Relaxed structures from a DFT study of interstitial Ni in SiC (P63mc); 4H polytype

They can include metastable forms, forms that only their symmetry keeps from distorting, and reference structures, such as a clean host or a free molecule. Many lattices were held, and may come from another functional. Learned potentials proposed many of the starting structures, and made any amorphous part.

A supercell with the defect (80 C, 1 Ni and 80 Si atoms, charge +1, net moment 1 μB), relaxed in HSE06:
161
Lattice="-6.1558 10.6622 0 7.6948 -2.6655 -10.0772 -12.3116 -5.3311 0" pbc="T T T"
Ni -9.264 3.542 -8.689
C -6.182 -5.318 -8.191
C -3.073 -5.244 -8.174
C -7.694 -2.666 -8.189
C -4.618 -2.66 -8.187
C -1.53 -2.651 -8.187
C 1.541 -2.659 -8.189
C 4.606 -2.663 -8.19
C -9.234 -0.033 -8.191
C -6.153 0 -8.187
C -3.075 0.002 -8.188
C 0.002 0.005 -8.189
C 3.074 0.003 -8.189
C -10.853 2.609 -8.217
C -7.62 2.625 -8.182
C -4.597 2.669 -8.187
C -1.532 2.664 -8.188
C 1.54 2.661 -8.189
C -6.131 5.346 -8.189
C -3.071 5.334 -8.188
C -0.002 5.322 -8.19
Si -6.162 -3.54 -7.554
Si 0.008 -3.536 -7.554
Si -7.685 -0.901 -7.554
Si -4.613 -0.884 -7.555
Si -1.534 -0.878 -7.558
Si 1.537 -0.884 -7.56
Si 4.598 -0.889 -7.556
Si -3.065 1.776 -7.556
Si 0.003 1.776 -7.559
Si 3.077 1.777 -7.558
Si -4.597 4.443 -7.552
Si -1.54 4.437 -7.558
Si 1.53 4.427 -7.556
Si -3.084 7.109 -7.557
Si -4.687 -6.132 -7.481
Si -3.067 -3.509 -7.544
Si -9.201 1.671 -7.482
Si -6.112 1.77 -7.544
Si -7.614 4.497 -7.484
Si -0.039 7.087 -7.549
C -7.698 -6.222 -5.662
C -9.236 -3.555 -5.664
C -6.159 -3.556 -5.66
C -3.081 -3.547 -5.658
C -10.776 -0.89 -5.662
C -7.698 -0.889 -5.66
C -4.621 -0.89 -5.662
C -1.543 -0.889 -5.665
C 1.535 -0.89 -5.665
C -12.322 1.771 -5.661
C -6.15 1.774 -5.656
C -3.079 1.775 -5.662
C -0.002 1.776 -5.664
C -4.617 4.442 -5.658
C -1.542 4.44 -5.664
C -6.159 7.108 -5.661
C -3.082 7.106 -5.664
C -9.237 1.769 -5.632
C -10.782 4.444 -5.633
C -7.689 4.447 -5.632
Si -6.172 -5.325 -5.023
Si -7.698 -2.666 -5.041
Si -4.621 -2.662 -5.034
Si -1.54 -2.662 -5.037
Si -9.237 -0.016 -5.022
Si -6.155 -0.003 -5.034
Si -3.081 -0.001 -5.042
Si -0.004 -0.001 -5.047
Si 3.075 -0.001 -5.045
Si -10.787 2.657 -5.03
Si -7.685 2.66 -5.026
Si -4.611 2.665 -5.033
Si -1.54 2.665 -5.045
Si 1.536 2.664 -5.044
Si -9.235 5.343 -5.026
Si -6.142 5.339 -5.02
Si -3.076 5.331 -5.038
Si -0.005 5.327 -5.038
Si -4.617 7.997 -5.044
Si -1.545 7.994 -5.038
C -9.231 -5.333 -3.155
C -10.773 -2.663 -3.154
C -7.693 -2.664 -3.153
C -12.312 0.001 -3.15
C -3.083 -0.002 -3.154
C -0.006 -0.004 -3.158
C -13.849 2.664 -3.151
C -1.542 2.668 -3.157
C -7.698 7.994 -3.152
C -4.616 7.993 -3.157
C -4.618 -2.665 -3.147
C -9.234 0 -3.143
C -6.157 0 -3.147
C -10.775 2.665 -3.146
C -7.693 2.666 -3.144
C -4.616 2.666 -3.146
C -12.312 5.332 -3.144
C -9.234 5.331 -3.145
C -6.152 5.333 -3.14
C -3.077 5.332 -3.148
Si -10.774 -4.445 -2.553
Si -7.69 -4.437 -2.53
Si -12.317 -1.774 -2.534
Si -9.228 -1.775 -2.529
Si -6.154 -1.775 -2.518
Si -3.078 -1.776 -2.522
Si -13.85 0.888 -2.521
Si -10.774 0.888 -2.517
Si -7.692 0.889 -2.516
Si -4.618 0.889 -2.52
Si -1.548 0.892 -2.54
Si -15.389 3.547 -2.535
Si -12.313 3.554 -2.517
Si -9.234 3.554 -2.517
Si -6.152 3.555 -2.515
Si -3.078 3.556 -2.521
Si -10.771 6.222 -2.516
Si -7.693 6.22 -2.517
Si -4.612 6.22 -2.518
Si -6.156 8.875 -2.539
C -10.776 -4.449 -0.681
C -12.326 -1.764 -0.636
C -9.216 -1.762 -0.633
C -6.154 -1.776 -0.622
C -13.849 0.889 -0.624
C -10.772 0.89 -0.622
C -7.692 0.894 -0.623
C -4.622 0.89 -0.625
C -1.565 0.896 -0.644
C -15.384 3.534 -0.638
C -12.31 3.555 -0.621
C -9.233 3.553 -0.623
C -6.154 3.556 -0.623
C -3.078 3.555 -0.624
C -13.828 6.228 -0.634
C -10.765 6.221 -0.623
C -7.694 6.214 -0.623
C -4.614 6.219 -0.623
C -9.233 8.885 -0.624
C -6.161 8.857 -0.645
Si -10.771 -2.593 -0.063
Si -0.072 -0.044 -0.085
Si -15.325 5.294 -0.065
Si -7.688 -2.662 -0.004
Si -12.315 0.01 -0.002
Si -9.228 0.014 0
Si -6.158 0.002 -0.002
Si -3.094 -0.002 -0.004
Si -13.843 2.658 -0.002
Si -10.771 2.667 0
Si -7.693 2.669 -0.001
Si -4.619 2.666 -0.003
Si -1.544 2.666 -0.009
Si -12.296 5.33 0
Si -9.231 5.327 -0.001
Si -6.155 5.329 -0.002
Si -3.077 5.33 -0.003
Si -10.771 7.996 -0.001
Si -7.704 7.983 -0.004
Si -4.617 7.99 -0.008
